Relaxed point defects in CaMg9Si10As20 (I-4)

Each is one defect in a periodic cell, named by the atoms that it adds and removes. Nearby atoms may have rearranged, and its site needn't be the most stable one. Unless it was free, the lattice is the bulk crystal's, which may come from another functional.

One Si vacancy (As40Ca2Mg18Si19, charge -3, atomic moments summing to 0.5 μB), relaxed in r2SCAN:
79
Lattice="0 0 10.564 0 -13.3916 0 13.3916 0 0" pbc="T T T"
Si 12.02 -9.243 0.001
Mg 8.038 -10.679 0.093
Si 6.681 -6.67 0.065
Mg 10.633 -5.287 0.096
Mg 2.763 -8.098 0.214
As 2.168 -12.814 1.225
As 3.085 -3.227 1.246
As 7.576 -2.066 1.245
As 5.824 -11.333 1.325
As 10.291 -10.154 1.345
As 11.228 -0.585 1.303
As 0.44 -8.605 1.374
As 12.903 -4.799 1.355
As 8.46 -5.92 1.452
As 4.948 -7.405 1.556
Mg 1.33 -10.768 2.622
Si 2.693 -1.287 2.609
Si 10.746 -12.095 2.663
Si 5.361 -9.465 2.677
Mg 9.394 -8.089 2.651
Si 13.384 -6.691 2.686
Si 7.906 -3.909 2.672
Mg 12.065 -2.667 2.699
Mg 6.632 -0.084 2.734
Mg 4.012 -5.105 2.772
As 7.314 -9.104 3.923
As 8.864 -12.65 4.002
As 12.643 -11.61 4.017
As 3.435 -9.919 3.985
As 11.463 -7.183 3.983
As 1.904 -6.202 3.975
As 5.95 -3.752 3.994
As 9.917 -3.525 3.962
As 0.798 -1.833 4.001
As 4.569 -1.089 3.973
Ca 6.633 -6.421 4.573
Mg 4.072 -12.219 5.275
Si 8.054 -10.829 5.293
Mg 12.056 -9.385 5.304
Si 2.71 -8.033 5.258
Si 10.644 -5.365 5.273
Si 0.046 -0.033 5.339
Mg 1.44 -3.999 5.47
Mg 9.349 -1.404 5.511
As 4.531 -7.259 6.514
As 12.487 -4.632 6.534
As 3.745 -3.589 6.488
As 7.036 -1.83 6.516
As 6.251 -11.518 6.644
As 9.815 -9.899 6.586
As 0.894 -8.79 6.561
As 8.806 -6.085 6.563
As 1.833 -12.663 6.728
As 11.653 -0.767 6.739
Mg 5.38 -9.345 7.844
Mg 7.908 -3.874 7.827
Mg 2.89 -1.56 7.786
Mg 10.675 -11.974 7.915
Si 1.391 -10.636 7.928
Si 9.299 -7.976 7.915
Mg 13.389 -6.701 7.94
Si 3.92 -5.379 7.883
Si 12.05 -2.792 7.929
Si 6.852 -0.057 7.923
As 0.7 -2.563 9.038
As 12.761 -10.896 9.108
As 5.876 -4.94 9.238
As 10.105 -3.148 9.241
As 4.857 -0.462 9.203
As 8.662 -12.815 9.328
As 3.308 -10.211 9.282
As 7.432 -8.502 9.301
As 11.203 -7.436 9.257
As 2.135 -6.071 9.33
Ca 0.007 -0.062 10.01
Si 4.032 -12.099 10.546
Si 1.353 -4.207 10.542
Mg 5.344 -2.697 10.532
Si 9.405 -1.291 10.554

One interstitial As atom (As41Ca2Mg18Si20, charge +1), loosely relaxed in r2SCAN:
81
Lattice="0 0 10.564 0 -13.3916 0 13.3916 0 0" pbc="T T T"
Si 4.194 -12.096 0.017
Mg 2.731 -8.302 0.098
Si 1.266 -3.833 0.072
Ca 0.078 -13.311 0.598
As 6.033 -11.217 1.23
As 4.967 -7.485 1.236
As 10.239 -10.048 1.285
As 8.561 -5.96 1.28
As 12.875 -4.757 1.309
As 3.13 -3.123 1.342
As 7.421 -2.212 1.318
As 10.884 -0.639 1.338
As 0.465 -8.586 1.354
As 2.585 -12.606 1.614
Si 10.563 -12.057 2.536
Mg 4.05 -5.335 2.483
Si 5.517 -9.338 2.606
Si 0.038 -6.645 2.6
Si 7.968 -4.103 2.642
Mg 11.967 -2.676 2.625
Mg 6.684 -0.005 2.565
Si 2.784 -1.248 2.704
Mg 1.372 -10.567 2.795
Mg 9.364 -7.98 2.768
As 12.596 -11.729 3.706
As 0.774 -1.786 3.837
As 8.732 -12.478 3.935
As 3.579 -9.79 3.912
As 1.957 -6.185 3.882
As 9.873 -3.528 3.919
As 11.593 -7.102 4.024
As 6.09 -4.605 4.03
As 4.666 -0.878 4.021
As 7.251 -8.798 4.124
Mg 11.878 -9.572 4.989
Si 2.565 -8.082 5.135
Mg 4.008 -12.045 5.219
Si 10.8 -5.23 5.22
Mg 1.388 -3.968 5.19
Mg 9.362 -1.283 5.195
Si 13.365 -0.035 5.205
Si 7.997 -10.701 5.289
Si 5.423 -2.707 5.26
Ca 6.407 -6.715 6.12
As 0.769 -9.174 6.219
As 1.806 -12.701 6.509
As 9.106 -6.127 6.519
As 12.586 -4.438 6.531
As 11.555 -0.741 6.541
As 6.19 -11.499 6.59
As 9.856 -10.02 6.586
As 3.555 -3.378 6.574
As 7.211 -1.907 6.557
As 3.705 -7.375 7.147
Mg 12.899 -6.966 7.052
Mg 8.274 -3.967 7.745
Si 9.482 -8.038 7.829
Si 1.323 -10.831 7.867
Si 12.058 -2.59 7.925
Mg 2.676 -1.308 7.94
Si 6.683 -0.022 7.878
Mg 10.743 -12.097 7.969
Mg 5.278 -9.533 8.014
Si 4.097 -5.11 8.038
As 1.662 -7.258 8.496
As 7.464 -8.443 9.007
As 11.362 -7.558 9.138
As 6.189 -4.872 9.061
As 8.574 -12.972 9.198
As 10.183 -3.151 9.245
As 4.821 -0.532 9.234
As 12.837 -11.197 9.265
As 3.227 -10.412 9.267
As 0.549 -2.096 9.258
As 2.719 -5.526 9.904
Mg 8.133 -10.643 10.378
Si 12.099 -9.346 10.514
Si 6.777 -6.706 10.477
Mg 10.743 -5.381 10.475
Mg 5.328 -2.763 10.464
Si 9.201 -1.423 10.529

One interstitial As atom (As41Ca2Mg18Si20, charge +3), relaxed in r2SCAN:
81
Lattice="0 0 10.564 0 -13.3916 0 13.3916 0 0" pbc="T T T"
Mg 7.971 -10.714 0.13
Si 11.989 -9.154 0.055
Mg 2.757 -8.076 0.125
Si 6.707 -6.706 0.087
Si 1.435 -4.26 0.128
Mg 5.445 -2.694 0.1
Mg 10.625 -5.307 0.15
As 0.275 -1.383 0.896
As 2.086 -12.893 1.306
As 5.675 -11.382 1.32
As 10.274 -10.172 1.318
As 0.464 -8.558 1.337
As 3.163 -3.201 1.346
As 7.701 -2.032 1.336
As 12.916 -4.822 1.392
As 11.245 -0.654 1.358
As 4.938 -7.474 1.468
As 8.457 -5.931 1.501
Mg 1.255 -10.679 2.628
Mg 3.977 -5.321 2.638
Mg 6.722 -13.381 2.701
Si 10.835 -12.01 2.679
Si 5.307 -9.484 2.652
Mg 9.443 -8.104 2.672
Si -0.001 -6.71 2.715
Si 8.061 -3.921 2.683
Si 2.691 -1.338 2.772
Mg 12.097 -2.785 2.857
As 7.337 -9.238 3.765
As 6.013 -4.136 3.784
As 8.925 -12.648 3.97
As 3.383 -9.858 3.968
As 11.493 -7.177 4.019
As 1.922 -6.213 3.962
As 12.667 -11.557 4.07
As 9.947 -3.558 4.066
As 0.808 -1.808 4.149
As 4.557 -0.71 4.059
Ca 6.721 -6.679 4.725
Si 8.071 -10.832 5.266
Si 2.709 -7.995 5.282
Si 10.705 -5.395 5.349
Mg 1.39 -4.078 5.335
Si 5.337 -2.548 5.323
Si 0.02 -13.366 5.376
Mg 4.01 -11.937 5.399
Mg 12.05 -9.345 5.374
Mg 9.397 -1.378 5.389
As 6.265 -11.482 6.647
As 9.781 -9.847 6.553
As 0.885 -8.703 6.572
As 4.548 -7.275 6.56
As 8.866 -6.115 6.598
As 12.559 -4.608 6.604
As 3.59 -3.518 6.609
As 1.792 -12.56 6.743
As 7.169 -1.896 6.652
As 11.599 -0.723 6.753
Mg 2.862 -1.393 7.842
Mg 10.561 -11.863 7.891
Si 1.34 -10.512 7.943
Mg 5.413 -9.333 7.936
Mg 7.981 -4.054 7.919
Si 11.991 -2.767 7.93
Si 6.717 -13.383 7.955
Si 9.307 -7.985 7.961
Mg 13.369 -6.694 8.016
Si 4.097 -5.411 7.95
Ca 0.002 -13.265 8.979
As 12.677 -10.723 9.091
As 0.691 -2.562 9.199
As 8.61 -12.862 9.275
As 3.27 -10.224 9.261
As 7.462 -8.517 9.346
As 11.176 -7.394 9.294
As 2.189 -5.956 9.268
As 5.945 -4.898 9.337
As 10.113 -3.186 9.251
As 4.83 -0.543 9.263
Si 3.965 -12.124 10.462
Si 9.422 -1.32 10.475

One interstitial As atom (As41Ca2Mg18Si20, charge -1), loosely relaxed in r2SCAN:
81
Lattice="0 0 10.564 0 -13.3916 0 13.3916 0 0" pbc="T T T"
Si 6.705 -6.669 0.088
Si 1.262 -4.276 0.117
Mg 5.465 -2.841 0.352
Mg 2.737 -8.23 0.477
As 7.85 -2.005 1.094
As 2.161 -12.839 1.184
As 5.859 -11.223 1.22
As 11.365 -0.507 1.246
As 10.199 -10.169 1.325
As 8.61 -5.966 1.318
As 3.033 -3.246 1.284
As 0.31 -8.694 1.406
As 12.814 -4.857 1.442
As 4.98 -7.365 1.61
Si 8.376 -3.877 2.402
Mg 6.809 -13.348 2.463
Si 10.754 -12.08 2.635
Mg 1.261 -10.825 2.617
Mg 12.159 -2.61 2.642
Si 2.643 -1.29 2.575
Si 5.369 -9.436 2.678
Mg 9.305 -8.117 2.687
Si 13.241 -6.803 2.709
Mg 3.842 -5.167 2.823
As 6.199 -3.864 3.047
As 4.572 -0.537 3.745
As 3.381 -9.884 3.914
As 1.799 -6.35 3.914
As 8.847 -12.595 3.976
As 7.218 -9.005 4.023
As 11.36 -7.253 4.027
As 10.074 -3.499 3.979
As 0.859 -1.816 4.041
As 12.626 -11.62 4.06
Ca 6.422 -6.304 4.753
Si 5.586 -2.372 4.773
Mg 1.335 -4.133 5.22
Si 8.01 -10.783 5.283
Si 2.66 -8.077 5.286
Si 10.65 -5.393 5.286
As 4.432 -4.228 5.331
Mg 3.946 -12 5.364
Mg 12.012 -9.407 5.356
Mg 9.477 -1.34 5.378
Si 0.056 -0.036 5.369
As 8.771 -6.069 6.526
As 12.517 -4.705 6.506
As 7.178 -1.881 6.492
As 6.192 -11.5 6.637
As 9.744 -9.864 6.574
As 0.857 -8.825 6.561
As 4.434 -7.352 6.657
As 1.809 -12.673 6.826
As 11.704 -0.82 6.752
As 2.977 -3.774 7.157
Mg 10.685 -11.961 7.75
Si 9.265 -7.938 7.89
Mg 7.845 -4.018 7.899
Si 12.078 -2.874 7.893
Si 6.707 -0.031 7.893
Si 1.347 -10.616 7.979
Mg 5.35 -9.387 7.971
Mg 0.026 -6.742 7.951
Si 3.793 -5.649 8.227
Mg 2.761 -1.442 8.185
As 12.664 -10.848 9.045
As 8.67 -12.859 9.101
As 10.092 -3.137 9.116
As 11.199 -7.453 9.181
As 3.261 -10.225 9.344
As 7.434 -8.475 9.292
As 5.803 -4.944 9.333
As 0.554 -2.589 9.272
As 4.917 -0.577 9.376
As 2.006 -6.236 9.618
Ca 0.011 -13.366 9.853
Si 9.597 -1.21 10.398
Mg 8.065 -10.71 10.48
Si 11.926 -9.249 10.547
Mg 10.7 -5.286 10.502
Si 4.051 -12.098 10.558

One interstitial As atom (As41Ca2Mg18Si20, charge -3), relaxed in r2SCAN:
81
Lattice="0 0 10.564 0 -13.3916 0 13.3916 0 0" pbc="T T T"
Si 4.104 -12.158 0.112
Ca 0.03 -13.212 0.526
As 0.479 -8.557 1.088
As 12.776 -4.732 1.124
As 5.91 -11.163 1.277
As 10.242 -10.074 1.321
As 4.864 -7.42 1.276
As 8.493 -5.902 1.26
As 3.117 -3.258 1.319
As 7.464 -2.178 1.255
As 10.918 -0.66 1.433
As 2.52 -12.712 1.691
Si 13.214 -6.69 2.379
Mg 6.684 -13.387 2.525
Si 10.614 -12.036 2.595
Mg 12.085 -2.739 2.633
Mg 1.422 -10.448 2.662
Si 5.349 -9.287 2.668
Mg 9.22 -7.98 2.682
Si 8.034 -4.011 2.662
Si 2.783 -1.383 2.727
Mg 3.89 -5.38 2.769
As 1.574 -6.332 3.749
As 12.646 -11.632 3.76
As 11.393 -7.181 3.831
As 8.746 -12.495 3.947
As 9.999 -3.555 3.929
As 0.819 -1.872 3.946
As 3.478 -9.704 4.049
As 6.176 -4.554 4.031
As 4.682 -0.871 3.99
As 7.18 -8.804 4.092
Mg 12.049 -9.384 5.129
Mg 3.997 -12.012 5.162
Si 10.829 -5.35 5.228
Mg 9.413 -1.334 5.182
Si 0.021 -0.012 5.183
Si 7.972 -10.689 5.261
Mg 1.637 -4.115 5.276
Si 5.406 -2.662 5.328
As 3.78 -5.764 5.448
Si 2.824 -7.913 5.549
Ca 6.312 -6.88 6.235
As 1.779 -12.54 6.498
As 9.85 -9.962 6.514
As 0.799 -8.807 6.531
As 12.659 -4.529 6.529
As 11.597 -0.756 6.506
As 6.2 -11.558 6.595
As 9.064 -6.104 6.569
As 7.267 -1.9 6.564
As 3.66 -3.069 6.853
As 3.97 -7.874 7.736
Mg 10.673 -12.084 7.833
Si 9.49 -8.017 7.846
Si 3.93 -5.398 7.761
Mg 8.1 -4.01 7.84
Si 1.265 -10.705 7.9
Mg 0.065 -6.662 7.883
Si 12.097 -2.635 7.873
Si 6.713 -0.049 7.914
Mg 2.612 -1.084 8.006
Mg 5.438 -9.793 8.312
As 5.954 -4.961 9.042
As 7.563 -8.47 9.145
As 8.595 -12.893 9.229
As 12.722 -11.222 9.163
As 11.333 -7.556 9.189
As 2.08 -5.677 9.249
As 10.142 -3.078 9.154
As 0.513 -2.041 9.291
As 4.83 -0.535 9.3
As 3.145 -10.481 9.386
Mg 2.806 -7.999 10.23
Mg 10.622 -5.333 10.396
Mg 5.299 -2.84 10.443
Mg 8.11 -10.651 10.519
Si 12.048 -9.395 10.464
Si 6.694 -6.686 10.497
Si 1.267 -3.906 10.517
Si 9.257 -1.365 10.523

One interstitial As atom (As41Ca2Mg18Si20, charge +2, atomic moments summing to 0.5 μB), loosely relaxed in r2SCAN:
81
Lattice="0 0 10.564 0 -13.3916 0 13.3916 0 0" pbc="T T T"
Si 4.187 -12.079 0.016
Si 1.257 -3.843 0.113
Mg 2.772 -8.279 0.17
Ca 0.059 -13.336 0.475
As 6.009 -11.208 1.25
As 10.238 -10.065 1.302
As 0.467 -8.584 1.336
As 4.975 -7.432 1.277
As 8.561 -5.958 1.281
As 12.86 -4.773 1.314
As 3.15 -3.173 1.348
As 7.447 -2.2 1.315
As 10.9 -0.645 1.362
As 2.547 -12.654 1.549
Mg 6.714 -13.387 2.575
Si 10.585 -12.063 2.56
Si 5.495 -9.323 2.606
Si 0.026 -6.66 2.611
Mg 4.081 -5.321 2.584
Si 7.986 -4.092 2.639
Mg 11.975 -2.678 2.637
Mg 1.38 -10.613 2.724
Mg 9.358 -7.995 2.745
Si 2.79 -1.273 2.69
As 12.611 -11.717 3.735
As 0.786 -1.788 3.838
As 3.558 -9.793 3.899
As 1.943 -6.181 3.887
As 9.889 -3.529 3.927
As 8.755 -12.491 3.959
As 11.572 -7.12 4.029
As 4.668 -0.865 4.003
As 7.245 -8.805 4.101
As 6.133 -4.585 4.051
Mg 11.86 -9.582 4.999
Si 2.557 -8.08 5.111
Mg 4.017 -12.04 5.218
Si 10.787 -5.246 5.229
Mg 1.393 -3.955 5.2
Si 5.448 -2.681 5.248
Mg 9.382 -1.299 5.225
Si 13.375 -0.037 5.207
Si 7.996 -10.698 5.277
Ca 6.45 -6.734 6.055
As 0.765 -9.158 6.221
As 1.808 -12.674 6.506
As 12.597 -4.456 6.523
As 6.198 -11.5 6.578
As 9.84 -10.001 6.583
As 9.118 -6.092 6.6
As 3.576 -3.349 6.554
As 7.214 -1.892 6.571
As 11.582 -0.754 6.557
Mg 12.77 -6.999 7.04
As 3.721 -7.387 7.114
Mg 8.241 -3.94 7.806
Mg 10.726 -12.089 7.941
Si 1.32 -10.829 7.883
Si 9.461 -8.044 7.859
Si 12.064 -2.617 7.923
Mg 2.698 -1.285 7.933
Si 6.699 -0.005 7.886
Mg 5.3 -9.542 8.004
Si 4.115 -5.097 7.989
As 1.659 -7.376 8.462
As 7.448 -8.442 9.034
As 6.155 -4.867 9.087
As 8.583 -12.941 9.212
As 12.818 -11.179 9.238
As 11.343 -7.571 9.172
As 0.586 -2.157 9.229
As 4.829 -0.504 9.234
As 3.231 -10.375 9.267
As 10.19 -3.128 9.254
As 2.593 -5.543 9.717
Mg 8.123 -10.638 10.414
Si 12.086 -9.36 10.529
Si 6.772 -6.698 10.489
Mg 10.727 -5.366 10.463
Mg 5.34 -2.727 10.481
Si 9.221 -1.393 10.533

One interstitial As atom (As41Ca2Mg18Si20, charge -2, atomic moments summing to 0.5 μB), relaxed in r2SCAN:
81
Lattice="0 0 10.564 0 -13.3916 0 13.3916 0 0" pbc="T T T"
Si 4.13 -12.093 0.071
Ca 0.012 -13.256 0.558
As 0.496 -8.546 1.135
As 12.806 -4.724 1.168
As 7.447 -2.17 1.247
As 5.934 -11.144 1.271
As 10.249 -10.066 1.335
As 4.86 -7.412 1.282
As 8.473 -5.89 1.251
As 3.131 -3.265 1.313
As 10.891 -0.668 1.432
As 2.532 -12.715 1.612
Si 13.25 -6.672 2.425
Mg 6.684 -13.373 2.522
Si 10.609 -12.044 2.591
Mg 1.419 -10.505 2.626
Mg 12.055 -2.725 2.647
Si 5.357 -9.281 2.668
Mg 9.222 -7.964 2.684
Si 7.998 -4.006 2.655
Si 2.783 -1.368 2.695
Mg 3.958 -5.369 2.776
As 12.643 -11.642 3.748
As 11.41 -7.163 3.837
As 1.656 -6.312 3.797
As 8.748 -12.498 3.947
As 9.964 -3.553 3.928
As 0.813 -1.851 3.915
As 3.463 -9.738 4.011
As 4.672 -0.86 3.978
As 7.181 -8.785 4.105
As 6.182 -4.576 4.086
Mg 11.989 -9.414 5.089
Mg 3.992 -12.016 5.176
Si 7.981 -10.686 5.246
Si 10.84 -5.33 5.22
Mg 9.395 -1.333 5.196
Si 0.019 -0.01 5.182
Mg 1.609 -4.098 5.266
Si 5.394 -2.662 5.304
Si 2.675 -7.983 5.447
As 3.954 -5.998 5.559
Ca 6.441 -6.99 6.421
As 1.777 -12.54 6.507
As 9.845 -9.973 6.53
As 0.696 -8.822 6.514
As 12.658 -4.51 6.522
As 11.594 -0.752 6.507
As 6.216 -11.579 6.561
As 9.12 -6.095 6.59
As 7.239 -1.913 6.57
As 3.582 -3.074 6.77
As 3.884 -7.981 7.635
Si 3.883 -5.279 7.781
Mg 8.105 -4.01 7.835
Mg 10.708 -12.078 7.859
Si 1.252 -10.687 7.879
Si 9.525 -8.017 7.858
Mg 0.025 -6.657 7.864
Si 12.091 -2.627 7.876
Si 6.723 -0.047 7.903
Mg 2.617 -1.081 8.023
Mg 5.494 -9.815 8.252
As 5.931 -4.961 9.028
As 7.567 -8.454 9.133
As 8.602 -12.892 9.217
As 12.758 -11.212 9.21
As 11.341 -7.548 9.228
As 2.053 -5.683 9.237
As 10.142 -3.089 9.162
As 3.165 -10.373 9.333
As 0.514 -2.048 9.289
As 4.84 -0.495 9.285
Mg 2.766 -7.953 10.294
Mg 10.637 -5.322 10.438
Mg 5.297 -2.809 10.438
Mg 8.132 -10.645 10.51
Si 12.064 -9.382 10.499
Si 6.674 -6.683 10.498
Si 1.273 -3.9 10.522
Si 9.246 -1.367 10.514

One interstitial Ca atom (As40Ca3Mg18Si20, charge +2), relaxed in r2SCAN:
81
Lattice="0 0 10.564 0 -13.3916 0 13.3916 0 0" pbc="T T T"
Si 1.324 -3.994 0.014
Ca 13.19 -13.227 0.961
As 0.487 -8.655 1.242
As 4.919 -7.488 1.235
As 8.508 -5.947 1.22
As 7.361 -2.231 1.245
As 2.521 -12.785 1.274
As 6.034 -11.2 1.334
As 10.222 -10.129 1.293
As 12.911 -4.831 1.289
As 3.165 -3.32 1.323
As 10.71 -0.743 1.549
Si 13.367 -6.774 2.546
Si 10.509 -12.063 2.619
Mg 1.479 -10.65 2.569
Si 5.42 -9.325 2.647
Mg 9.348 -8.007 2.623
Mg 4.129 -5.426 2.625
Si 8.015 -4.079 2.592
Mg 11.973 -2.799 2.624
Si 2.798 -1.365 2.584
Mg 6.707 -0.046 2.587
As 12.596 -11.591 3.718
As 1.957 -6.446 3.751
As 0.766 -1.752 3.806
As 11.502 -7.17 3.93
As 8.73 -12.521 4.036
As 3.514 -9.918 3.95
As 7.284 -8.86 4.011
As 6.18 -4.56 3.979
As 9.927 -3.594 3.951
As 4.613 -0.882 3.968
Mg 1.479 -4.247 4.855
Si 13.315 -13.299 5.157
Mg 11.981 -9.428 5.165
Si 2.569 -8.171 5.228
Si 5.387 -2.737 5.204
Mg 9.368 -1.379 5.216
Mg 4.053 -12.094 5.291
Si 7.997 -10.691 5.292
Si 10.886 -5.308 5.252
Ca 6.788 -6.689 5.859
As 3.576 -3.589 6.445
As 0.718 -8.822 6.541
As 7.149 -1.913 6.536
As 1.759 -12.53 6.561
As 6.201 -11.475 6.598
As 9.858 -9.987 6.58
As 12.732 -4.443 6.557
As 11.574 -0.751 6.551
As 4.215 -7.449 6.672
As 9.325 -5.985 6.829
Ca 1.36 -1.992 6.839
Si 3.926 -5.446 7.833
Si 6.667 -0.006 7.844
Mg 10.716 -12.076 7.942
Si 1.273 -10.645 7.914
Mg 5.303 -9.446 7.929
Si 9.506 -8.057 7.9
Mg 13.39 -6.665 7.881
Mg 8.043 -3.941 7.894
Si 11.983 -2.62 8.002
As 5.908 -4.971 9.041
As 7.48 -8.46 9.058
Mg 2.126 -13.365 9.173
As 8.553 -12.94 9.185
As 2.064 -5.783 9.234
As 4.77 -0.457 9.184
As 12.867 -11.321 9.285
As 3.233 -10.271 9.263
As 11.358 -7.655 9.263
As 10.08 -3.14 9.271
As 0.379 -2.057 9.554
Mg 8.096 -10.646 10.412
Mg 5.248 -2.775 10.381
Si 12.091 -9.473 10.546
Mg 2.688 -8.004 10.519
Si 6.71 -6.712 10.46
Mg 10.703 -5.409 10.467
Si 9.151 -1.371 10.542
Si 4.309 -11.984 10.555

One interstitial Ca atom (As40Ca3Mg18Si20, charge +1, atomic moments summing to 0.3 μB), relaxed in r2SCAN:
81
Lattice="0 0 10.564 0 -13.3916 0 13.3916 0 0" pbc="T T T"
Si 4.334 -12.003 0.023
Si 1.326 -4.008 0.021
Ca 13.223 -13.225 0.906
As 0.488 -8.653 1.236
As 4.925 -7.513 1.219
As 8.509 -5.945 1.231
As 2.545 -12.786 1.322
As 10.207 -10.118 1.272
As 12.93 -4.808 1.331
As 3.166 -3.307 1.318
As 7.352 -2.221 1.255
As 6.081 -11.221 1.362
As 10.722 -0.718 1.498
Si 13.384 -6.769 2.546
Si 10.499 -12.058 2.603
Mg 1.466 -10.662 2.585
Mg 9.347 -8.01 2.627
Mg 4.121 -5.42 2.577
Si 8.01 -4.069 2.593
Mg 11.967 -2.75 2.623
Si 2.793 -1.36 2.6
Mg 6.719 -0.059 2.635
Si 5.435 -9.338 2.65
As 12.588 -11.602 3.69
As 1.981 -6.425 3.74
As 0.767 -1.745 3.813
As 3.512 -9.901 3.944
As 11.497 -7.144 3.903
As 9.923 -3.565 3.947
As 7.294 -8.865 4.02
As 6.159 -4.552 3.96
As 4.617 -0.905 3.99
As 8.745 -12.54 4.06
Mg 1.44 -4.235 4.871
Si 13.345 -13.285 5.139
Mg 11.952 -9.426 5.119
Si 2.549 -8.154 5.223
Si 10.886 -5.292 5.243
Si 5.392 -2.748 5.227
Mg 4.044 -12.087 5.256
Si 8.004 -10.699 5.301
Mg 9.378 -1.378 5.274
Ca 6.689 -6.692 5.812
As 1.758 -12.489 6.504
As 0.672 -8.784 6.495
As 3.571 -3.605 6.454
As 6.2 -11.495 6.594
As 9.865 -9.999 6.594
As 12.716 -4.445 6.571
As 7.155 -1.939 6.571
As 11.601 -0.76 6.568
As 4.171 -7.489 6.731
As 9.255 -6.029 6.709
Ca 1.382 -1.931 6.851
Si 1.244 -10.626 7.891
Si 9.517 -8.036 7.887
Mg 13.387 -6.655 7.88
Si 3.916 -5.458 7.851
Mg 8.08 -3.998 7.891
Si 6.657 -0.022 7.86
Mg 10.735 -12.084 7.958
Mg 5.301 -9.482 7.964
Si 12.015 -2.626 8.03
As 7.488 -8.45 9.044
As 5.911 -4.977 9.045
Mg 2.127 -13.263 9.168
As 8.554 -12.953 9.177
As 4.752 -0.474 9.183
As 12.862 -11.316 9.302
As 3.214 -10.335 9.268
As 11.352 -7.605 9.27
As 2.065 -5.804 9.255
As 10.095 -3.169 9.283
As 0.425 -2.072 9.55
Mg 8.104 -10.647 10.386
Mg 5.249 -2.776 10.371
Si 12.078 -9.454 10.53
Mg 2.696 -8.05 10.496
Si 6.714 -6.716 10.457
Mg 10.741 -5.391 10.55
Si 9.142 -1.392 10.534

One interstitial Mg atom (As40Ca2Mg19Si20, charge +2), relaxed in r2SCAN:
81
Lattice="0 0 10.564 0 -13.3916 0 13.3916 0 0" pbc="T T T"
Si 11.997 -9.184 0.03
Si 1.412 -4.249 0.016
Mg 8.006 -10.717 0.086
Mg 2.763 -8.116 0.125
Si 6.699 -6.699 0.092
Mg 5.439 -2.685 0.09
Mg 10.623 -5.278 0.15
As 2.09 -12.848 1.24
Mg 0.514 -1.724 1.165
As 11.386 -0.566 1.2
As 5.754 -11.361 1.298
As 10.283 -10.191 1.313
As 0.453 -8.537 1.332
As 3.134 -3.182 1.31
As 7.673 -2.035 1.32
As 12.923 -4.734 1.389
As 4.935 -7.478 1.472
As 8.452 -5.922 1.513
Si 10.826 -12.087 2.635
Mg 1.297 -10.695 2.618
Si 5.339 -9.493 2.649
Mg 3.947 -5.312 2.589
Mg 6.742 -13.37 2.693
Mg 9.429 -8.131 2.654
Si 13.379 -6.674 2.711
Si 8.011 -3.908 2.68
Si 2.745 -1.238 2.724
Mg 11.807 -2.693 2.843
As 7.332 -9.214 3.813
As 5.958 -4.123 3.752
As 1.924 -6.191 3.943
As 8.93 -12.653 3.985
As 12.653 -11.559 4.037
As 3.407 -9.846 3.964
As 11.477 -7.191 3.998
As 0.77 -1.781 3.986
As 4.575 -0.678 4.07
As 9.835 -3.568 4.153
Ca 6.745 -6.638 4.702
Si 8.077 -10.837 5.275
Si 2.734 -7.976 5.255
Si 10.703 -5.42 5.349
Mg 1.357 -4.033 5.268
Si 5.32 -2.546 5.32
Si 0.011 -13.357 5.352
Mg 3.972 -11.925 5.447
Mg 12.067 -9.363 5.384
Mg 9.396 -1.34 5.48
As 0.925 -8.71 6.545
As 4.572 -7.255 6.534
As 9.798 -9.873 6.569
As 8.869 -6.131 6.61
As 12.553 -4.628 6.57
As 3.555 -3.489 6.587
As 6.266 -11.497 6.655
As 7.14 -1.903 6.672
As 1.773 -12.619 6.781
As 11.654 -0.749 6.787
Mg 10.568 -11.935 7.871
Si 1.356 -10.537 7.917
Mg 5.413 -9.331 7.919
Si 4.079 -5.399 7.917
Mg 7.997 -4.052 7.936
Si 12.042 -2.802 7.946
Mg 2.8 -1.435 7.933
Si 9.312 -7.998 7.97
Mg 13.363 -6.714 7.998
Si 6.701 0 7.987
As 12.639 -10.653 8.929
As 3.285 -10.252 9.246
As 10.12 -3.165 9.249
As 0.67 -2.527 9.186
Ca 13.386 -13.216 9.349
As 8.618 -12.895 9.284
As 7.457 -8.506 9.345
As 11.172 -7.387 9.315
As 2.201 -6.008 9.257
As 5.927 -4.898 9.326
As 4.807 -0.533 9.285
Si 3.978 -12.117 10.529
Si 9.47 -1.312 10.55
